Relaxed structures: Pnma PtGe(101) on P63/mmc SrCuAs(11-20)

2 cells of PtGe(101) on 1 of SrCuAs(11-20), with [010] along [1-100]; the film is strained by +1.6% and −1.1% in the plane and +0.1% along its normal. The learned potential PET-MAD placed the film on the substrate, for up to three pairs of terminations. DFT then relaxed up to 6 Å on each side of the interface, with the rest of the substrate held and the rest of the film rigid, and the same atoms of each slab alone.

The interface (22 As, 22 Cu, 24 Ge, 24 Pt and 22 Sr atoms), relaxed in r2SCAN+rVV10:
114
Lattice="7.3473 0 0 0 8.5123 0 0 0 48" pbc="T T F"
As 2.3 2.123 6.834
As 5.05 6.378 6.835
Sr 0 4.257 6.871
Sr 0.003 8.511 6.872
Cu 4.589 2.126 7.198
Cu 2.756 6.377 7.197
Cu 1.273 2.129 8.991
As 6.165 2.127 8.961
Sr 3.673 4.254 9.002
As 1.184 6.384 8.967
Cu 6.076 6.385 8.993
Sr 3.672 8.511 8.998
Sr 7.346 0 11.11
As 2.443 2.125 11.119
Cu 4.895 2.128 11.099
Sr 0.001 4.254 11.111
Cu 2.455 6.385 11.101
As 4.906 6.382 11.12
Sr 3.674 0 13.213
Cu 1.225 2.128 13.213
As 6.123 2.128 13.213
Sr 3.674 4.256 13.213
As 1.225 6.384 13.213
Cu 6.123 6.384 13.213
Sr 0 0 15.334
As 2.449 2.128 15.334
Cu 4.898 2.128 15.334
Sr 0 4.256 15.334
Cu 2.449 6.384 15.334
As 4.898 6.384 15.334
Sr 3.674 0 17.454
Cu 1.225 2.128 17.454
As 6.123 2.128 17.454
Sr 3.674 4.256 17.454
As 1.225 6.384 17.454
Cu 6.123 6.384 17.454
Sr 0 0 19.576
As 2.449 2.128 19.576
Cu 4.898 2.128 19.576
Sr 0 4.256 19.576
Cu 2.449 6.384 19.576
As 4.898 6.384 19.576
Sr 3.674 0 21.697
Cu 1.225 2.128 21.697
As 6.123 2.128 21.697
Sr 3.674 4.256 21.697
As 1.225 6.384 21.697
Cu 6.123 6.384 21.697
As 2.449 2.123 23.777
Cu 4.881 2.119 23.776
Sr 0.001 4.253 23.823
Cu 2.448 6.38 23.828
As 4.905 6.388 23.807
Sr 0.004 8.504 23.816
Cu 1.166 2.138 25.831
As 6.1 2.125 25.851
Sr 3.683 4.246 25.886
Cu 6.193 6.339 25.889
Sr 3.684 8.507 25.941
As 1.252 6.352 25.979
As 2.496 2.217 27.786
As 4.846 6.332 27.83
Sr 0.097 0.09 27.899
Cu 4.855 2.113 28.002
Sr 7.307 4.112 28.122
Cu 2.414 6.263 28.223
Pt 2.17 1.995 30.231
Pt 5.868 2.019 30.295
Pt 4.131 6.34 30.262
Pt 0.469 6.403 30.277
Ge 2.299 8.053 30.324
Ge 5.892 8.076 30.44
Ge 2.194 4.529 30.811
Ge 5.844 4.499 30.942
Ge 0.365 2.332 31.888
Ge 4.021 2.322 31.889
Ge 0.346 7.329 32.64
Ge 4.031 7.331 32.619
Pt 0.366 4.818 32.718
Pt 3.996 4.822 32.694
Pt 2.185 0.575 32.767
Pt 5.858 0.571 32.824
Pt 0.363 2.335 34.365
Pt 4.025 2.345 34.366
Pt 2.192 6.574 34.357
Pt 5.862 6.567 34.372
Ge 2.189 4.081 34.478
Ge 5.865 4.079 34.462
Ge 2.189 0.606 35.229
Ge 5.863 0.606 35.229
Ge 0.353 6.867 36.072
Ge 4.027 6.867 36.072
Ge 0.353 3.368 36.826
Ge 4.027 3.368 36.826
Pt 0.35 0.872 36.927
Pt 4.023 0.872 36.927
Pt 2.188 5.112 36.909
Pt 5.861 5.112 36.909
Pt 0.349 6.928 38.504
Pt 4.023 6.928 38.504
Pt 2.188 2.668 38.554
Pt 5.862 2.668 38.554
Ge 2.189 0.106 38.687
Ge 5.863 0.106 38.687
Ge 2.194 5.091 39.417
Ge 5.868 5.091 39.417
Ge 0.356 2.832 40.51
Ge 4.029 2.832 40.51
Pt 2.184 0.992 40.922
Pt 5.858 0.992 40.922
Pt 0.358 5.323 40.937
Pt 4.032 5.323 40.937
Ge 0.351 7.831 41.169
Ge 4.024 7.831 41.169

The strained slab of Pnma PtGe(101) alone (24 Ge and 24 Pt atoms), relaxed in r2SCAN+rVV10:
48
Lattice="7.3473 0 0 0 8.5123 0 0 0 25.6" pbc="T T F"
Ge 2.207 8.125 7.271
Ge 5.881 8.125 7.271
Pt 0.37 6.487 7.497
Pt 4.044 6.487 7.497
Pt 2.205 2.089 7.555
Pt 5.879 2.089 7.555
Ge 2.205 4.586 8.024
Ge 5.879 4.586 8.024
Ge 0.368 2.381 9.078
Ge 4.042 2.381 9.078
Ge 0.367 7.34 9.769
Ge 4.041 7.34 9.769
Pt 0.367 4.838 9.915
Pt 4.041 4.838 9.914
Pt 2.204 0.494 9.961
Pt 5.877 0.494 9.961
Pt 0.367 2.29 11.547
Pt 4.041 2.291 11.547
Pt 2.204 6.558 11.548
Pt 5.878 6.558 11.548
Ge 2.204 4.056 11.62
Ge 5.878 4.056 11.62
Ge 2.203 0.591 12.378
Ge 5.876 0.591 12.378
Ge 0.367 6.852 13.22
Ge 4.041 6.852 13.22
Ge 0.367 3.353 13.974
Ge 4.04 3.353 13.974
Pt 0.363 0.857 14.075
Pt 4.037 0.857 14.075
Pt 2.201 5.097 14.057
Pt 5.875 5.097 14.057
Pt 2.202 2.653 15.702
Pt 5.876 2.653 15.702
Pt 0.363 6.913 15.653
Pt 4.037 6.913 15.653
Ge 2.203 0.091 15.835
Ge 5.877 0.091 15.835
Ge 2.208 5.076 16.565
Ge 5.882 5.076 16.565
Ge 0.369 2.817 17.659
Ge 4.043 2.817 17.659
Pt 2.198 0.977 18.07
Pt 5.872 0.977 18.07
Pt 0.372 5.308 18.086
Pt 4.045 5.308 18.086
Ge 0.364 7.816 18.317
Ge 4.038 7.816 18.317

The interface (22 As, 22 Cu, 24 Ge, 24 Pt and 22 Sr atoms), relaxed in r2SCAN+rVV10:
114
Lattice="7.3473 0 0 0 8.5123 0 0 0 48" pbc="T T F"
As 2.3 2.123 6.623
As 5.05 6.378 6.624
Sr 0 4.257 6.66
Sr 0.003 8.511 6.661
Cu 4.589 2.126 6.987
Cu 2.756 6.377 6.986
Cu 1.273 2.129 8.78
As 6.165 2.127 8.75
Sr 3.673 4.254 8.79
As 1.184 6.384 8.756
Cu 6.076 6.385 8.781
Sr 3.672 8.511 8.787
Sr 7.346 0 10.899
As 2.443 2.125 10.908
Cu 4.895 2.128 10.888
Sr 0.001 4.254 10.9
Cu 2.455 6.385 10.89
As 4.906 6.382 10.909
Sr 3.674 0 13.001
Cu 1.225 2.128 13.001
As 6.123 2.128 13.001
Sr 3.674 4.256 13.001
As 1.225 6.384 13.001
Cu 6.123 6.384 13.001
Sr 0 0 15.122
As 2.449 2.128 15.122
Cu 4.898 2.128 15.122
Sr 0 4.256 15.122
Cu 2.449 6.384 15.122
As 4.898 6.384 15.122
Sr 3.674 0 17.243
Cu 1.225 2.128 17.243
As 6.123 2.128 17.243
Sr 3.674 4.256 17.243
As 1.225 6.384 17.243
Cu 6.123 6.384 17.243
Sr 0 0 19.364
As 2.449 2.128 19.364
Cu 4.898 2.128 19.364
Sr 0 4.256 19.364
Cu 2.449 6.384 19.364
As 4.898 6.384 19.364
Sr 3.674 0 21.485
Cu 1.225 2.128 21.485
As 6.123 2.128 21.485
Sr 3.674 4.256 21.485
As 1.225 6.384 21.485
Cu 6.123 6.384 21.485
As 2.441 2.117 23.583
Cu 4.878 2.125 23.575
Sr 7.344 4.255 23.605
Cu 2.447 6.366 23.601
As 4.908 6.375 23.604
Sr 7.345 8.497 23.597
Cu 1.125 2.152 25.608
As 6.077 2.134 25.666
Sr 3.672 4.271 25.713
As 1.258 6.332 25.743
Cu 6.175 6.323 25.7
Sr 3.681 8.454 25.713
As 2.427 2.12 27.546
Cu 4.799 2.138 27.7
Sr 7.333 8.476 27.651
As 4.929 6.306 27.76
Cu 2.53 6.357 27.892
Sr 0.015 4.216 28.029
Ge 1.797 1.82 29.896
Ge 5.544 1.807 29.889
Ge 1.844 6.791 30.184
Ge 5.485 6.888 30.236
Pt 0.01 0.135 30.645
Pt 3.653 0.141 30.631
Pt 1.739 4.326 30.758
Pt 5.626 4.428 30.779
Ge 3.696 3.72 32.18
Pt 3.653 6.217 32.207
Pt 0.038 6.261 32.239
Ge 7.345 3.686 32.341
Pt 1.888 1.937 32.392
Pt 5.489 1.919 32.351
Ge 0.004 0.18 33.11
Ge 3.682 0.152 33.074
Ge 1.85 6.48 33.922
Ge 5.51 6.471 33.903
Ge 5.5 3.006 34.65
Ge 1.855 3.017 34.665
Pt 1.84 0.471 34.802
Pt 5.518 0.474 34.804
Pt 3.682 4.775 34.78
Pt 7.343 4.765 34.775
Pt 0.005 2.276 36.341
Pt 3.679 2.276 36.341
Pt 1.837 6.524 36.418
Pt 5.511 6.524 36.418
Ge 0.003 8.263 36.513
Ge 3.677 8.263 36.513
Ge 0.004 4.771 37.241
Ge 3.678 4.771 37.241
Ge 1.843 2.529 38.111
Ge 5.516 2.529 38.111
Pt 0.003 0.848 38.844
Pt 3.677 0.848 38.844
Pt 1.839 4.98 38.923
Pt 5.513 4.98 38.923
Ge 1.843 7.535 38.895
Ge 5.517 7.535 38.895
Pt 0.006 6.865 40.399
Pt 3.68 6.865 40.399
Pt 1.837 2.551 40.575
Pt 5.51 2.551 40.575
Ge 0.005 4.359 40.794
Ge 3.678 4.359 40.794
Ge 0.006 0.811 41.347
Ge 3.679 0.811 41.347

The strained slab of Pnma PtGe(101) alone (24 Ge and 24 Pt atoms), relaxed in r2SCAN+rVV10:
48
Lattice="7.3473 0 0 0 8.5123 0 0 0 25.6" pbc="T T F"
Ge 1.822 1.872 7.063
Ge 5.496 1.872 7.063
Ge 1.823 6.876 7.585
Ge 5.496 6.876 7.585
Pt 3.659 0.15 7.862
Pt 7.333 0.15 7.862
Pt 1.823 4.377 7.963
Pt 5.497 4.377 7.963
Ge 3.66 3.662 9.455
Ge 7.333 3.662 9.455
Pt 3.66 6.186 9.456
Pt 7.333 6.186 9.456
Pt 1.823 1.886 9.579
Pt 5.496 1.886 9.579
Ge 3.66 0.141 10.301
Ge 7.334 0.141 10.301
Ge 1.823 6.429 11.154
Ge 5.496 6.429 11.154
Ge 1.823 2.962 11.874
Ge 5.497 2.962 11.874
Pt 1.824 0.422 12.022
Pt 5.498 0.422 12.022
Pt 3.659 4.711 12.016
Pt 7.332 4.711 12.016
Pt 3.662 2.235 13.57
Pt 7.335 2.235 13.57
Pt 1.82 6.483 13.647
Pt 5.493 6.483 13.647
Ge 3.66 8.222 13.742
Ge 7.333 8.222 13.742
Ge 3.66 4.73 14.47
Ge 7.334 4.73 14.47
Ge 1.825 2.488 15.341
Ge 5.499 2.488 15.341
Pt 3.66 0.807 16.073
Pt 7.333 0.807 16.073
Ge 1.826 7.495 16.124
Ge 5.5 7.495 16.124
Pt 1.822 4.939 16.152
Pt 5.495 4.939 16.152
Pt 3.662 6.824 17.628
Pt 7.336 6.824 17.628
Pt 1.819 2.51 17.805
Pt 5.493 2.51 17.805
Ge 3.661 4.318 18.023
Ge 7.335 4.318 18.023
Ge 3.662 0.77 18.576
Ge 7.336 0.77 18.576
